Relaxed point defects in Sc6AsSe3 (P21/m)

Each is one defect in a periodic cell, named by the atoms that it adds and removes. Nearby atoms may have rearranged, and its site needn't be the most stable one. Unless it was free, the lattice is the bulk crystal's, which may come from another functional.

One Sc vacancy (As6Sc35Se18, net moment 1.3 μB), relaxed in r2SCAN:
59
Lattice="11.1793 0 -0.0447 0 11.2444 0 -15.8822 0 10.3429" pbc="T T T"
Sc 9.632 6.559 0.59
As 7.616 0.937 0.659
Sc 9.694 2.799 0.652
As 7.551 4.653 0.678
As 7.551 8.466 0.678
Sc 9.694 10.32 0.652
Sc 4.697 0.937 1.001
Sc 4.68 4.602 0.998
Sc 4.68 8.516 0.998
Se 0.151 4.729 1.602
Se 0.151 8.39 1.602
Se 0.252 0.937 1.654
Sc 2.007 2.912 2.066
Sc 2.007 10.207 2.066
Sc 2.047 6.559 2.161
Sc -4.086 2.791 2.701
Sc -3.983 6.559 2.682
Sc -4.086 10.327 2.701
Se 4.599 6.559 2.755
Se 4.43 2.71 3.071
Se 4.43 10.408 3.071
Sc -1.31 0.937 3.778
Sc -1.3 4.688 3.784
Sc -1.3 8.431 3.784
Se -3.892 0.937 4.684
Se -3.872 4.665 4.652
Sc -6.563 4.799 4.694
Sc -6.563 8.32 4.694
Se -3.872 8.454 4.652
Sc 2.033 3.001 5.474
Sc 2.033 10.118 5.474
Se -0.698 2.812 5.63
Se -0.755 6.559 5.648
Se -0.698 10.307 5.63
Sc 1.975 6.559 5.667
Sc -3.26 2.795 6.503
Sc -3.346 6.559 6.481
Sc -3.26 10.324 6.503
Se -9.14 0.937 7.26
Se -9.314 4.673 7.534
Se -9.314 8.445 7.534
Sc -0.614 0.937 7.632
Sc -0.713 4.689 7.635
Sc -0.713 8.43 7.635
Sc -6.769 4.72 8.083
Sc -6.769 8.398 8.083
Sc -6.773 0.937 8.363
Se -4.921 2.83 8.574
Se -4.888 6.559 8.612
Se -4.921 10.289 8.574
Sc -9.431 2.749 9.361
Sc -9.426 6.559 9.405
Sc -9.431 10.37 9.361
Sc -14.432 0.937 9.594
Sc -14.397 4.689 9.629
Sc -14.397 8.429 9.629
As -12.326 2.791 9.668
As -12.298 6.559 9.703
As -12.326 10.328 9.668

One Se vacancy (As6Sc36Se17, net moment 1.7 μB), relaxed in r2SCAN:
59
Lattice="11.1793 0 -0.0447 0 11.2444 0 -15.8822 0 10.3429" pbc="T T T"
As 7.633 0.937 0.589
As 7.632 4.676 0.594
Sc 9.716 6.559 0.649
As 7.632 8.442 0.594
Sc 9.729 2.813 0.65
Sc 9.729 10.306 0.65
Sc 4.751 0.937 0.928
Sc 4.73 4.686 0.92
Sc 4.73 8.432 0.92
Se 0.239 0.937 1.658
Se 0.227 4.683 1.666
Se 0.227 8.436 1.666
Sc 2.083 6.559 2.149
Sc 2.085 2.815 2.16
Sc 2.085 10.303 2.16
Sc -3.966 2.812 2.65
Sc -3.957 6.559 2.653
Sc -3.966 10.307 2.65
Se 4.615 2.814 2.812
Se 4.625 6.559 2.792
Se 4.615 10.304 2.812
Sc -1.308 0.937 3.798
Sc -1.31 4.683 3.807
Sc -1.31 8.435 3.807
Se -3.899 4.678 4.642
Se -3.899 8.44 4.642
Sc -6.641 0.937 4.681
Se -3.892 0.937 4.652
Sc -6.635 4.7 4.678
Sc -6.635 8.418 4.678
Se -0.714 2.792 5.645
Sc 1.91 6.559 5.583
Se -0.714 10.327 5.645
Se -0.798 6.559 5.673
Sc -9.117 2.548 5.967
Sc -9.117 10.571 5.967
Sc -3.313 2.811 6.512
Sc -3.386 6.559 6.51
Sc -3.313 10.307 6.512
Se -9.286 4.701 7.451
Se -9.286 8.418 7.451
Sc -0.695 4.652 7.634
Sc -0.695 8.467 7.634
Sc -11.715 0.937 7.704
Sc -6.971 0.937 8.042
Sc -6.766 4.644 8.117
Sc -6.766 8.475 8.117
Se -4.941 2.76 8.599
Se -4.934 6.559 8.632
Se -4.941 10.358 8.599
Sc -9.423 2.79 9.315
Sc -9.418 6.559 9.334
Sc -9.423 10.329 9.315
Sc -14.381 0.937 9.62
Sc -14.428 4.668 9.623
Sc -14.428 8.451 9.623
As -12.333 2.812 9.681
As -12.342 6.559 9.654
As -12.333 10.306 9.681
